Relaxed surfaces of CaBi2Te4 (R-3m)

Miller indices refer to the conventional cell with roughly a = 4.4 Å, c = 42.7 Å. A slab's termination, or an adsorbate's site, needn't be the most stable one. Unless it was free, the lattice is the bulk crystal's, which may come from another functional.

A (0001) slab (2 Bi, 1 Ca and 4 Te atoms), relaxed in r2SCAN+rVV10:
7
Lattice="4.4225 0 0 -2.2112 3.83 0 0 0 26.218" pbc="T T F"
Te 0 0 7.526
Bi 0 2.553 9.194
Te 2.211 1.277 11.266
Ca 0 0 13.109
Te 0 2.553 14.952
Bi 2.211 1.277 17.024
Te 0 0 18.692
